Relaxed point defects in Ca2GaSe4 (P21/c)

Each is one defect in a periodic cell, named by the atoms that it adds and removes. Nearby atoms may have rearranged, and its site needn't be the most stable one. Unless it was free, the lattice is the bulk crystal's, which may come from another functional.

One Se vacancy (Ca32Ga16Se63, charge -2), relaxed in r2SCAN+rVV10:
111
Lattice="0 -11.8541 0 -12.449 0 0.0115 5.0983 0 -18.8845" pbc="T T T"
Se 3.769 -10.539 -18.555
Se 0.189 -1.485 -18.497
Se 0.071 -7.4 -18.444
Ca 3.745 -7.559 -18.329
Se 3.425 -4.597 -18.243
Ca 3.192 -1.556 -18.109
Ca 0.473 -10.379 -17.845
Ca 0.384 -4.482 -17.845
Ga -5.375 -1.003 -17.071
Ga -2.994 -9.726 -17
Ga -3.037 -3.894 -16.974
Se -3.262 -7.385 -16.807
Se -3.042 -1.493 -16.835
Se -5.285 -10.467 -16.554
Ga -5.848 -7.188 -16.591
Se -5.281 -4.57 -16.466
Se 2.489 -8.785 -16.08
Se -7.367 -1.565 -16
Se 1.859 -0.232 -15.516
Se -1.358 -10.325 -15.361
Se 1.847 -2.634 -15.374
Se -1.382 -4.442 -15.339
Se 1.966 -6.623 -15.15
Ca -7.929 -4.307 -15.085
Ca -7.863 -10.653 -15.038
Ca -0.977 -7.385 -14.897
Ca -0.821 -1.469 -14.738
Ca -4.028 -10.443 -13.559
Ca -4.085 -4.494 -13.572
Se -6.563 -9.021 -12.97
Se -3.259 -7.441 -13.021
Se -6.638 -5.922 -12.977
Se -3.258 -1.511 -13.037
Ca 3.235 -1.531 -12.881
Ca 3.336 -7.515 -12.759
Se -6.581 -2.966 -12.805
Se -6.576 -0.126 -12.793
Se 2.505 -4.553 -12.521
Se 2.521 -10.406 -12.423
Se 0.511 -1.549 -11.722
Se 0.544 -7.477 -11.58
Se -1.726 -10.376 -11.498
Se -1.749 -4.461 -11.515
Ga -1.757 -6.85 -11.296
Ga 0.585 -3.943 -11.309
Ga -1.777 -0.902 -11.307
Ga 0.605 -9.86 -11.189
Ca -5.27 -7.451 -10.672
Ca -7.801 -10.433 -10.497
Ca -7.856 -4.473 -10.519
Ca -5.234 -1.532 -10.517
Se -8.223 -7.461 -9.936
Se -8.371 -1.525 -9.9
Se -4.915 -10.387 -9.809
Se -4.935 -4.474 -9.835
Se -2.402 -7.372 -9.067
Se -2.348 -1.446 -9.072
Se 0.94 -4.378 -8.965
Se 0.846 -10.316 -8.828
Ca 0.575 -7.33 -8.558
Ca 0.676 -1.436 -8.6
Ca -2.119 -4.391 -8.471
Ca -2.155 -10.313 -8.442
Ga -5.538 -10.915 -7.58
Ga -7.931 -7.895 -7.603
Ga -5.543 -5.013 -7.609
Ga -7.951 -1.98 -7.592
Se -5.589 -7.388 -7.41
Se -5.606 -1.447 -7.416
Se -7.827 -4.367 -7.181
Se -7.821 -10.278 -7.146
Se -9.907 -7.333 -6.469
Se -9.896 -1.401 -6.395
Se -0.741 -6.027 -6.027
Ca -10.539 -4.409 -5.982
Se -0.789 -2.742 -6.039
Ca -10.551 -10.284 -5.889
Se -3.985 -10.342 -5.863
Se -0.798 -8.425 -5.87
Se -4.05 -4.395 -5.867
Se -0.746 -0.342 -5.912
Ca -3.478 -7.3 -5.267
Ca -3.46 -1.458 -5.296
Ca -6.495 -10.272 -4.161
Ca -6.532 -4.412 -4.174
Se -9.2 -3.244 -3.604
Se -5.972 -1.444 -3.555
Se -9.132 -11.495 -3.473
Se -5.94 -7.364 -3.515
Ca 0.648 -7.3 -3.452
Ca 0.651 -1.484 -3.533
Se -9.179 -9.094 -3.442
Se -9.177 -5.632 -3.331
Se -0.037 -10.309 -3.153
Se -0.016 -4.347 -2.854
Se -2.14 -1.407 -2.397
Se -2.146 -7.286 -2.332
Ga -1.985 -10.872 -1.95
Se -4.329 -10.319 -1.996
Se -4.334 -4.406 -2
Ga -4.421 -2.022 -1.862
Ga -4.418 -7.926 -1.781
Ga -1.994 -4.909 -1.746
Ca -7.82 -1.398 -1.009
Ca -7.909 -7.339 -0.905
Ca -10.694 -10.308 -0.832
Ca -10.624 -4.494 -0.633
Se -10.809 -1.458 -0.555
Se -11.031 -7.404 -0.524
Se -7.608 -10.32 -0.363
Se -7.6 -4.37 -0.358

One Se vacancy (Ca32Ga16Se63, charge -4), relaxed in r2SCAN+rVV10:
111
Lattice="0 -11.8541 0 -12.449 0 0.0115 5.0983 0 -18.8845" pbc="T T T"
Se 0.035 -7.372 -18.512
Se 0.091 -1.482 -18.543
Se 3.538 -4.481 -18.408
Se 3.431 -10.428 -18.313
Ca 3.01 -7.437 -17.858
Ca 0.483 -4.494 -17.84
Ca 2.974 -1.525 -17.784
Ca 0.361 -10.346 -17.634
Ga -5.097 -7.269 -17.072
Ga -3.385 -9.105 -16.981
Ga -2.983 -3.898 -17.041
Ga -5.35 -1.023 -16.967
Se -2.982 -1.519 -16.744
Se -5.403 -10.532 -16.457
Se -5.123 -4.823 -16.527
Se -7.255 -7.533 -16.017
Se -7.331 -1.664 -15.852
Se -1.7 -9.91 -15.481
Se 1.824 -8.774 -15.46
Se 1.878 -5.909 -15.481
Ca -7.909 -4.602 -15.457
Se 1.839 -3.177 -15.491
Se 1.643 -0.166 -15.452
Ca -8.182 -10.425 -15.357
Se -1.466 -4.639 -15.379
Ca -0.653 -1.798 -14.69
Ca -0.565 -7.397 -14.603
Ca -3.922 -10.43 -13.66
Ca -3.893 -4.574 -13.607
Ca 3.165 -7.458 -13.156
Ca 3.107 -1.581 -13.237
Se -3.295 -1.537 -13.061
Se -3.314 -7.442 -13.011
Se -6.539 -3.398 -12.975
Se -6.617 -11.624 -12.94
Se -6.554 -9.216 -12.902
Se -6.62 -5.799 -12.862
Se 2.619 -10.465 -12.409
Se 2.596 -4.529 -12.333
Se 0.533 -7.494 -11.664
Se 0.519 -1.593 -11.678
Se -1.699 -10.417 -11.548
Se -1.705 -4.487 -11.461
Ga 0.647 -9.903 -11.297
Ga -1.781 -6.864 -11.295
Ga -1.784 -0.937 -11.33
Ga 0.64 -3.981 -11.19
Ca -5.222 -7.474 -10.468
Ca -5.21 -1.556 -10.495
Ca -7.951 -10.443 -10.288
Ca -7.957 -4.531 -10.241
Se -8.252 -7.489 -9.956
Se -8.201 -1.564 -10.028
Se -4.957 -10.42 -9.844
Se -4.976 -4.489 -9.821
Se -2.423 -7.396 -9.078
Se -2.434 -1.459 -9.106
Se 0.944 -10.334 -8.961
Se 0.944 -4.408 -8.864
Ca -2.088 -10.331 -8.373
Ca 0.448 -1.438 -8.407
Ca 0.463 -7.39 -8.326
Ca -2.041 -4.404 -8.233
Ga -7.955 -1.966 -7.672
Ga -5.563 -10.941 -7.611
Ga -7.928 -7.912 -7.62
Ga -5.585 -4.994 -7.582
Se -5.591 -7.379 -7.394
Se -5.604 -1.462 -7.404
Se -7.85 -10.309 -7.201
Se -7.877 -4.348 -7.151
Se -9.89 -1.379 -6.483
Se -9.847 -7.318 -6.394
Se -0.761 -11.749 -6.03
Ca -10.607 -10.335 -6.034
Se -0.77 -8.946 -6.014
Se -0.731 -5.974 -6.002
Se -0.79 -2.753 -6.011
Se -4.066 -10.328 -5.895
Se -4.04 -4.408 -5.891
Ca -10.722 -4.333 -5.864
Ca -3.252 -7.366 -5.358
Ca -3.295 -1.389 -5.336
Ca -6.472 -10.343 -4.161
Ca -6.46 -4.301 -4.189
Se -9.179 -9.197 -3.73
Ca 0.552 -7.415 -3.698
Ca 0.564 -1.384 -3.692
Se -5.855 -7.362 -3.632
Se -9.099 -5.491 -3.564
Se -5.841 -1.421 -3.6
Se -9.149 -3.089 -3.403
Se -9.137 -11.563 -3.225
Se 0.017 -10.299 -2.85
Se 0.087 -4.351 -2.94
Se -2.072 -7.319 -2.227
Se -2.047 -1.376 -2.22
Se -4.258 -4.404 -2.063
Se -4.342 -10.312 -1.978
Ga -4.338 -2.024 -1.871
Ga -1.983 -10.848 -1.759
Ga -4.386 -7.926 -1.843
Ga -1.902 -4.913 -1.849
Ca -7.809 -7.301 -1.327
Ca -7.768 -1.328 -0.916
Ca -10.612 -10.355 -0.673
Ca -10.545 -4.412 -0.747
Se -10.68 -7.351 -0.607
Se -7.529 -4.414 -0.397
Se -10.757 -1.466 -0.418
Se -7.706 -10.043 -0.225

One Se vacancy (Ca32Ga16Se63, charge +1, atomic moments summing to 0.6 μB), loosely relaxed in r2SCAN+rVV10:
111
Lattice="0 -11.8541 0 -12.449 0 0.0115 5.0983 0 -18.8845" pbc="T T T"
Se 0.284 -7.422 -18.567
Se 3.679 -10.534 -18.485
Ca 3.389 -7.545 -18.456
Se 0.175 -1.506 -18.515
Se 3.463 -4.584 -18.326
Ca 3.176 -1.58 -18.105
Ca 0.549 -10.41 -17.862
Ca 0.418 -4.486 -17.849
Ga -4.928 -6.766 -17.179
Ga -5.396 -0.954 -17.069
Ga -2.917 -9.898 -16.989
Se -2.767 -7.47 -16.882
Ga -2.997 -3.866 -16.905
Se -3.076 -1.487 -16.772
Se -5.258 -10.397 -16.541
Se -5.352 -4.605 -16.407
Se 2.541 -8.679 -16.035
Se -7.343 -1.621 -15.974
Se 1.82 -0.293 -15.469
Se 1.795 -2.686 -15.404
Se -1.341 -10.349 -15.282
Se -1.425 -4.474 -15.251
Ca -7.949 -10.692 -15.168
Se 1.968 -6.513 -15.142
Ca -8.155 -4.357 -15.134
Ca -0.858 -1.505 -14.633
Ca -0.827 -7.426 -14.535
Ca -3.999 -10.427 -13.517
Ca -4.02 -4.503 -13.439
Se -6.622 -9.022 -13.004
Se -3.355 -7.437 -12.998
Se -6.695 -5.929 -13.002
Se -3.375 -1.515 -12.982
Se -6.659 -3.241 -12.852
Ca 3.197 -1.525 -12.863
Se -6.658 -11.727 -12.812
Ca 3.239 -7.513 -12.717
Se 2.494 -10.405 -12.45
Se 2.476 -4.543 -12.471
Se 0.439 -7.505 -11.681
Se 0.447 -1.552 -11.735
Se -1.779 -10.403 -11.465
Se -1.774 -4.471 -11.451
Ga -1.85 -6.854 -11.255
Ga 0.556 -3.936 -11.27
Ga -1.851 -0.931 -11.264
Ga 0.555 -9.905 -11.237
Ca -5.332 -7.461 -10.559
Ca -5.326 -1.527 -10.521
Ca -8.01 -10.428 -10.301
Ca -8.021 -4.49 -10.327
Se -5.018 -10.389 -9.852
Se -8.357 -7.459 -9.889
Se -5.024 -4.474 -9.878
Se -8.43 -1.533 -9.88
Se -2.426 -7.374 -9.034
Se -2.371 -1.447 -9.023
Se 0.914 -10.316 -8.889
Se 0.96 -4.373 -8.938
Ca 0.626 -7.342 -8.62
Ca 0.677 -1.421 -8.579
Ca -2.153 -10.316 -8.438
Ca -2.136 -4.379 -8.435
Ga -5.554 -10.904 -7.604
Ga -7.957 -7.881 -7.552
Ga -5.552 -4.99 -7.628
Ga -7.95 -1.97 -7.555
Se -5.622 -7.367 -7.442
Se -5.619 -1.434 -7.437
Se -7.842 -10.268 -7.112
Se -7.838 -4.364 -7.135
Se -9.942 -7.318 -6.434
Se -9.883 -1.402 -6.333
Se -0.747 -6.1 -6.054
Se -0.805 -8.501 -6.003
Ca -10.566 -4.383 -5.958
Se -0.784 -2.652 -5.986
Ca -10.571 -10.286 -5.905
Se -3.988 -10.336 -5.91
Se -4.015 -4.391 -5.918
Se -0.741 -0.253 -5.945
Ca -3.448 -7.316 -5.38
Ca -3.459 -1.425 -5.319
Ca -6.466 -10.282 -4.211
Ca -6.492 -4.41 -4.223
Ca 0.677 -7.323 -3.684
Se -5.878 -7.381 -3.602
Se -5.97 -1.447 -3.575
Ca 0.658 -1.424 -3.56
Se -9.114 -11.392 -3.507
Se -9.175 -3.339 -3.498
Se -9.196 -8.997 -3.257
Se -9.168 -5.733 -3.221
Se 0.009 -10.258 -3.044
Se -0.014 -4.358 -2.952
Se -2.06 -7.259 -2.486
Se -2.099 -1.431 -2.37
Se -4.288 -10.353 -2.05
Se -4.354 -4.405 -2.028
Ga -1.954 -10.901 -1.928
Ga -4.298 -7.973 -1.935
Ga -4.405 -2.017 -1.887
Ga -2.008 -4.891 -1.841
Ca -7.582 -7.382 -1.067
Ca -7.768 -1.444 -1.005
Ca -10.594 -10.322 -0.807
Ca -10.621 -4.371 -0.782
Se -10.79 -1.416 -0.549
Se -7.526 -10.385 -0.354
Se -7.631 -4.431 -0.267
Se -11.154 -7.392 -0.198

One Se vacancy (Ca32Ga16Se63, charge -1, atomic moments summing to 0.6 μB), relaxed in r2SCAN+rVV10:
111
Lattice="0 -11.8541 0 -12.449 0 0.0115 5.0983 0 -18.8845" pbc="T T T"
Se 3.739 -10.547 -18.576
Se 0.242 -7.418 -18.52
Se 0.188 -1.488 -18.504
Ca 3.504 -7.559 -18.449
Se 3.429 -4.59 -18.291
Ca 3.184 -1.57 -18.118
Ca 0.555 -10.391 -17.843
Ca 0.401 -4.486 -17.84
Ga -5.365 -0.959 -17.092
Ga -2.928 -9.788 -16.985
Se -2.946 -7.395 -16.867
Ga -3.025 -3.893 -16.924
Ga -5.358 -7.086 -16.766
Se -3.054 -1.495 -16.79
Se -5.26 -10.413 -16.542
Se -5.314 -4.614 -16.432
Se 2.592 -8.744 -16.061
Se -7.335 -1.584 -16.029
Se 1.875 -0.24 -15.519
Se 1.848 -2.639 -15.373
Se -1.331 -10.332 -15.315
Se -1.39 -4.451 -15.292
Se 1.993 -6.584 -15.165
Ca -7.866 -10.691 -15.039
Ca -7.994 -4.288 -15.025
Ca -0.88 -7.399 -14.656
Ca -0.822 -1.475 -14.682
Ca -4.051 -10.446 -13.512
Ca -4.131 -4.48 -13.473
Se -6.602 -9.052 -12.967
Se -3.328 -7.434 -13.016
Se -6.685 -5.939 -12.99
Se -3.305 -1.51 -13.015
Ca 3.321 -7.525 -12.76
Se -6.635 -2.935 -12.795
Ca 3.192 -1.514 -12.841
Se -6.62 -0.108 -12.771
Se 2.464 -4.555 -12.519
Se 2.485 -10.403 -12.433
Se 0.475 -7.491 -11.669
Se 0.468 -1.54 -11.724
Se -1.77 -10.391 -11.472
Se -1.775 -4.468 -11.49
Ga -1.821 -6.854 -11.282
Ga 0.556 -3.931 -11.308
Ga -1.827 -0.918 -11.277
Ga 0.559 -9.876 -11.209
Ca -5.343 -7.457 -10.675
Ca -7.898 -4.471 -10.513
Ca -5.281 -1.529 -10.508
Ca -7.871 -10.43 -10.446
Se -8.318 -7.456 -9.913
Se -4.965 -4.474 -9.865
Se -8.444 -1.52 -9.853
Se -4.955 -10.385 -9.821
Se -2.403 -7.367 -9.048
Se 0.941 -4.374 -8.97
Se -2.347 -1.439 -9.031
Se 0.859 -10.311 -8.848
Ca 0.612 -7.332 -8.616
Ca 0.698 -1.427 -8.584
Ca -2.129 -4.381 -8.462
Ca -2.16 -10.305 -8.438
Ga -5.547 -10.908 -7.588
Ga -7.946 -7.881 -7.584
Ga -5.552 -5.004 -7.636
Ga -7.952 -1.98 -7.557
Se -5.605 -7.379 -7.451
Se -5.615 -1.439 -7.421
Se -7.834 -4.373 -7.17
Se -7.833 -10.266 -7.127
Se -9.927 -7.319 -6.452
Se -9.878 -1.4 -6.323
Se -0.742 -6.047 -6.052
Ca -10.571 -4.402 -6.026
Se -0.786 -2.725 -6.03
Ca -10.567 -10.267 -5.884
Se -3.982 -10.342 -5.882
Se -0.799 -8.447 -5.939
Se -4.047 -4.398 -5.899
Se -0.741 -0.325 -5.906
Ca -3.466 -7.303 -5.348
Ca -3.462 -1.456 -5.313
Ca -6.49 -10.272 -4.194
Ca -6.531 -4.431 -4.209
Se -5.916 -7.378 -3.571
Ca 0.648 -7.302 -3.569
Se -9.213 -3.349 -3.609
Se -5.986 -1.457 -3.559
Se -9.127 -11.406 -3.487
Ca 0.668 -1.487 -3.546
Se -9.211 -9.006 -3.316
Se -9.208 -5.725 -3.191
Se -0.023 -10.286 -3.136
Se -0.009 -4.361 -2.877
Se -2.117 -7.258 -2.464
Se -2.129 -1.429 -2.414
Ga -1.982 -10.896 -1.982
Se -4.322 -10.349 -2.033
Se -4.36 -4.412 -2.023
Ga -4.358 -7.962 -1.882
Ga -4.419 -2.027 -1.873
Ga -2.014 -4.889 -1.797
Ca -7.734 -7.357 -0.972
Ca -7.78 -1.408 -0.985
Ca -10.679 -10.303 -0.817
Ca -10.62 -4.461 -0.657
Se -10.777 -1.441 -0.573
Se -7.569 -10.35 -0.352
Se -11.088 -7.387 -0.283
Se -7.594 -4.387 -0.301

One interstitial Ca atom (Ca33Ga16Se64, charge +2), relaxed in r2SCAN+rVV10:
113
Lattice="0 -11.8541 0 -12.449 0 0.0115 5.0983 0 -18.8845" pbc="T T T"
Se -0.151 -7.404 -18.525
Se -0.069 -1.474 -18.524
Se 3.215 -10.401 -18.342
Se 3.098 -4.496 -18.319
Ca 2.741 -7.461 -18.057
Ca 2.916 -1.503 -18.017
Ca 0.143 -10.412 -17.916
Ca 0.117 -4.438 -17.945
Ga -5.769 -6.796 -17.493
Se -5.699 -4.454 -17.056
Ga -3.349 -3.903 -17.066
Ga -5.696 -0.959 -17.082
Ga -3.364 -9.832 -17.023
Se -5.676 -10.408 -16.869
Se -3.381 -1.518 -16.804
Se -3.542 -7.427 -16.727
Se -7.624 -7.426 -16.079
Se -7.589 -1.636 -15.819
Ca 4.083 -4.47 -15.581
Se 1.589 -8.687 -15.457
Ca -8.215 -10.45 -15.426
Se -1.693 -4.471 -15.42
Se 1.536 -2.604 -15.373
Se 1.528 -0.208 -15.433
Se -1.783 -10.366 -15.336
Se 1.531 -6.288 -15.312
Ca -1.094 -7.47 -14.996
Ca -1.117 -1.454 -14.904
Ca -5.404 -7.127 -14.419
Se -6.167 -4.419 -13.607
Se -6.498 -11.578 -13.251
Ca -3.798 -10.459 -13.155
Ca 3.179 -7.504 -13.072
Ca -3.393 -4.339 -13.099
Ca 3.253 -1.401 -13.11
Se -6.535 -9.215 -12.764
Se -3.106 -7.39 -12.804
Se -3.258 -1.482 -12.806
Se 2.833 -4.393 -12.594
Se 2.735 -10.411 -12.426
Se -6.792 -6.166 -12.092
Se 0.713 -7.465 -11.587
Se 0.698 -1.49 -11.649
Se -1.504 -10.376 -11.38
Ga 0.956 -3.862 -11.301
Ga 0.819 -9.855 -11.204
Se -1.357 -4.429 -11.243
Ga -1.583 -0.906 -11.195
Ga -1.502 -6.804 -11.117
Ca -4.934 -1.514 -10.257
Ca -7.853 -10.458 -10.214
Ca -4.893 -7.462 -10.229
Se -7.902 -1.618 -10.174
Ca -8.158 -4.593 -10.061
Se -4.81 -10.397 -9.842
Se -8.362 -7.573 -9.81
Se -4.663 -4.431 -9.823
Se -2.149 -7.382 -8.951
Se 1.437 -4.368 -8.982
Se -2.158 -1.403 -8.962
Se 1.181 -10.331 -8.875
Ca 1.005 -7.332 -8.557
Ca 0.817 -1.442 -8.614
Ca -1.874 -10.3 -8.291
Ca -1.954 -4.366 -8.271
Ga -7.733 -1.926 -7.765
Ga -5.324 -10.902 -7.56
Ga -5.334 -4.947 -7.593
Ga -7.747 -7.901 -7.508
Se -5.419 -7.339 -7.359
Se -5.42 -1.426 -7.352
Se -7.621 -10.289 -7.108
Se -7.611 -4.297 -7.149
Se -9.655 -1.359 -6.594
Se -9.656 -7.299 -6.299
Se -0.537 -6.057 -6.082
Ca -10.413 -10.359 -5.97
Ca -10.377 -4.257 -6.018
Se -0.571 -2.659 -6.036
Se -0.651 -8.472 -5.945
Se -0.578 -0.246 -5.882
Se -3.826 -10.302 -5.838
Se -3.858 -4.382 -5.826
Ca -3.338 -7.304 -5.207
Ca -3.313 -1.41 -5.199
Ca -6.491 -10.328 -4.218
Ca -6.484 -4.287 -4.245
Se -6.007 -7.343 -3.653
Se -5.946 -1.402 -3.652
Se -9.224 -9.206 -3.585
Ca 0.539 -7.252 -3.584
Se -9.186 -5.434 -3.621
Se -9.221 -11.614 -3.403
Se -9.257 -3.024 -3.445
Ca 0.514 -1.415 -3.427
Se -0.241 -10.238 -3.065
Se -0.241 -4.34 -2.996
Se -2.232 -7.3 -2.231
Se -2.217 -1.37 -2.231
Se -4.485 -4.389 -2.061
Se -4.482 -10.316 -2.031
Ga -4.547 -7.934 -1.889
Ga -4.524 -2.004 -1.876
Ga -2.132 -10.823 -1.817
Ga -2.155 -4.899 -1.803
Ca -7.894 -7.325 -1.197
Ca -10.593 -4.332 -1.091
Ca -10.685 -10.367 -1.008
Ca -7.946 -1.385 -1.014
Se -10.888 -7.393 -0.839
Se -11.083 -1.43 -0.526
Se -7.697 -4.394 -0.386
Se -7.738 -10.269 -0.348

One interstitial Ga atom (Ca32Ga17Se64, charge +1), loosely relaxed in r2SCAN+rVV10:
113
Lattice="0 -11.8541 0 -12.449 0 0.0115 5.0983 0 -18.8845" pbc="T T T"
Se -0.081 -7.402 -18.533
Se -0.141 -1.467 -18.523
Se 3.189 -10.454 -18.276
Se 3.129 -4.482 -18.243
Ca 2.822 -7.467 -18.035
Ca 2.718 -1.527 -17.989
Ca 0.176 -10.399 -17.874
Ca 0.136 -4.46 -17.842
Ga -5.691 -0.786 -17.42
Ga -5.649 -6.947 -17.183
Se -5.622 -10.318 -16.953
Ga -3.259 -9.828 -17.026
Se -5.666 -4.556 -16.876
Ga -3.368 -3.928 -16.857
Se -3.319 -7.436 -16.807
Se -7.624 -7.523 -16.056
Se -3.812 -1.583 -16.084
Se -7.551 -1.545 -16.131
Se 1.603 -8.694 -15.402
Se 1.658 -2.709 -15.36
Se -1.722 -10.46 -15.334
Ca -8.095 -10.34 -15.286
Se 1.561 -6.295 -15.296
Ca -8.132 -4.689 -15.277
Se -1.699 -4.45 -15.264
Se 1.597 -0.309 -15.338
Ca -1.066 -7.515 -14.839
Ca -0.957 -1.55 -14.584
Ga -5.716 -1.636 -14.461
Ca -3.844 -10.338 -13.198
Ca -3.849 -4.674 -13.162
Se -6.442 -11.687 -13.116
Se -6.462 -3.364 -13.088
Se -6.419 -8.746 -12.969
Ca 3.283 -7.505 -12.986
Se -6.444 -6.275 -12.97
Ca 3.35 -1.543 -12.979
Se -3.133 -7.499 -12.823
Se -3.209 -1.579 -12.71
Se 2.78 -4.521 -12.465
Se 2.788 -10.465 -12.425
Se 0.664 -1.591 -11.687
Se 0.724 -7.505 -11.584
Se -1.474 -10.435 -11.435
Se -1.49 -4.517 -11.399
Ga 0.834 -3.979 -11.259
Ga 0.85 -9.886 -11.218
Ga -1.551 -6.9 -11.185
Ga -1.583 -0.935 -11.119
Ca -5.113 -7.475 -10.452
Ca -5.084 -1.541 -10.419
Ca -7.761 -10.377 -10.299
Ca -7.815 -4.567 -10.289
Se -8.069 -1.546 -10.066
Se -4.789 -10.417 -9.895
Se -8.173 -7.476 -9.945
Se -4.811 -4.478 -9.909
Se -2.195 -7.387 -8.97
Se 1.13 -10.352 -8.876
Se 1.195 -4.397 -8.922
Se -2.198 -1.454 -8.919
Ca 0.848 -7.363 -8.571
Ca 0.816 -1.453 -8.594
Ca -1.918 -10.309 -8.36
Ca -1.9 -4.414 -8.369
Ga -7.783 -1.948 -7.703
Ga -5.366 -10.916 -7.626
Ga -7.79 -7.867 -7.618
Ga -5.366 -4.996 -7.64
Se -5.444 -7.371 -7.425
Se -5.451 -1.441 -7.43
Se -7.655 -10.27 -7.192
Se -7.655 -4.34 -7.217
Se -9.703 -1.397 -6.507
Se -9.717 -7.307 -6.424
Ca -10.401 -10.289 -5.995
Se -0.572 -6.106 -5.975
Ca -10.378 -4.371 -5.993
Se -0.603 -2.654 -5.957
Se -3.846 -10.322 -5.907
Se -0.631 -8.516 -5.91
Se -3.859 -4.387 -5.914
Se -0.575 -0.24 -5.923
Ca -3.329 -7.315 -5.267
Ca -3.305 -1.416 -5.296
Ca -6.432 -10.256 -4.283
Ca -6.433 -4.359 -4.294
Se -5.925 -7.338 -3.654
Se -5.875 -1.416 -3.686
Se -9.124 -11.505 -3.593
Se -9.177 -3.151 -3.559
Se -9.16 -9.102 -3.53
Ca 0.568 -7.301 -3.475
Ca 0.542 -1.421 -3.486
Se -9.1 -5.55 -3.448
Se -0.166 -10.282 -2.988
Se -0.165 -4.338 -2.919
Se -2.179 -7.285 -2.223
Se -2.172 -1.378 -2.179
Se -4.424 -10.324 -2.053
Se -4.459 -4.398 -2.031
Ga -4.482 -7.943 -1.884
Ga -4.476 -2.021 -1.866
Ga -2.08 -10.826 -1.751
Ga -2.101 -4.894 -1.72
Ca -7.77 -1.358 -1.324
Ca -10.512 -10.265 -1.069
Ca -7.854 -7.29 -1.012
Ca -10.545 -4.405 -0.969
Se -10.849 -7.354 -0.66
Se -10.684 -1.427 -0.749
Se -7.64 -10.343 -0.355
Se -7.705 -4.207 -0.212

One interstitial Ga atom (Ca32Ga17Se64, charge +3), relaxed in r2SCAN+rVV10:
113
Lattice="0 -11.8541 0 -12.449 0 0.0115 5.0983 0 -18.8845" pbc="T T T"
Se 0.008 -7.376 -18.553
Se -0.087 -1.439 -18.546
Se 3.251 -10.366 -18.266
Se 3.223 -4.445 -18.301
Ca 2.872 -7.375 -18.014
Ca 2.754 -1.488 -18.048
Ca 0.22 -10.359 -17.888
Ca 0.186 -4.437 -17.871
Ga -5.601 -0.767 -17.486
Ga -5.362 -6.842 -17.26
Ga -3.188 -9.828 -16.978
Se -5.557 -10.327 -16.913
Se -5.604 -4.513 -16.872
Se -3.126 -7.428 -16.785
Ga -3.295 -3.885 -16.835
Se -7.492 -1.516 -16.214
Se -3.755 -1.537 -16.088
Se -7.296 -7.574 -16.044
Ca -8.162 -10.5 -15.386
Se 1.697 -8.647 -15.391
Se 1.639 -6.253 -15.376
Ca -8.225 -4.452 -15.422
Se 1.665 -2.747 -15.397
Se 1.639 -0.356 -15.335
Se -1.658 -10.421 -15.247
Se -1.674 -4.433 -15.195
Ca -0.998 -7.483 -14.639
Ga -5.69 -1.638 -14.541
Ca -0.937 -1.54 -14.538
Se -6.805 -6.581 -13.956
Ca -3.811 -10.409 -13.177
Se -6.542 -9.306 -13.201
Ca -3.815 -4.538 -13.131
Se -6.499 -3.311 -13.134
Se -6.559 -11.806 -12.975
Ca 3.102 -7.58 -12.903
Ca 3.237 -1.603 -12.91
Se -3.392 -7.445 -12.781
Se -3.27 -1.571 -12.681
Se 2.666 -10.505 -12.438
Se 2.762 -4.561 -12.413
Se 0.484 -7.543 -11.711
Se 0.553 -1.629 -11.727
Se -1.598 -10.455 -11.28
Ga 0.724 -9.929 -11.259
Se -1.575 -4.528 -11.283
Ga 0.77 -4.011 -11.262
Ga -1.766 -6.908 -11.133
Ga -1.678 -0.977 -11.039
Ca -5.324 -1.589 -10.483
Ca -5.118 -7.568 -10.303
Ca -8.146 -10.448 -10.061
Se -8.13 -7.496 -10.066
Se -5.155 -4.547 -10.056
Se -5.016 -10.469 -9.982
Ca -8.271 -4.556 -9.909
Se -8.33 -1.573 -9.925
Se 1.253 -10.314 -8.93
Se -2.269 -7.413 -8.896
Se 1.24 -4.414 -8.911
Se -2.147 -1.492 -8.829
Ca 0.785 -7.372 -8.624
Ca 0.958 -1.433 -8.623
Ca -1.857 -10.355 -8.25
Ca -1.806 -4.403 -8.248
Ga -5.38 -10.908 -7.674
Ga -7.799 -7.859 -7.66
Ga -5.392 -4.984 -7.712
Ga -7.777 -1.922 -7.553
Se -5.445 -1.442 -7.492
Se -5.483 -7.355 -7.393
Se -7.652 -10.24 -7.118
Se -7.639 -4.309 -7.043
Se -9.744 -7.282 -6.53
Se -9.711 -1.364 -6.379
Se -3.847 -10.314 -5.968
Se -3.837 -4.381 -6.022
Ca -10.398 -10.22 -5.945
Se -0.597 -8.544 -5.931
Se -0.556 -6.127 -5.945
Ca -10.401 -4.386 -5.914
Se -0.58 -2.617 -5.903
Se -0.541 -0.196 -5.943
Ca -3.294 -7.315 -5.281
Ca -3.289 -1.396 -5.348
Ca -6.37 -10.204 -4.269
Ca -6.369 -4.369 -4.26
Se -5.832 -7.314 -3.659
Se -5.827 -1.39 -3.715
Se -9.052 -11.384 -3.6
Se -9.101 -3.208 -3.56
Se -9.102 -8.984 -3.455
Ca 0.623 -7.302 -3.483
Ca 0.607 -1.367 -3.509
Se -9.047 -5.606 -3.389
Se -0.087 -10.252 -2.972
Se -0.098 -4.316 -2.97
Se -2.094 -7.273 -2.215
Se -2.104 -1.345 -2.174
Se -4.35 -10.306 -2.053
Se -4.39 -4.365 -2.05
Ga -4.395 -7.923 -1.892
Ga -4.416 -1.981 -1.896
Ga -2.011 -10.795 -1.758
Ga -2.041 -4.882 -1.786
Ca -7.699 -1.342 -1.351
Ca -10.444 -10.243 -1.051
Ca -7.78 -7.293 -1.02
Ca -10.505 -4.39 -0.989
Se -10.604 -1.416 -0.799
Se -10.868 -7.349 -0.63
Se -7.585 -10.341 -0.309
Se -7.656 -4.197 -0.184
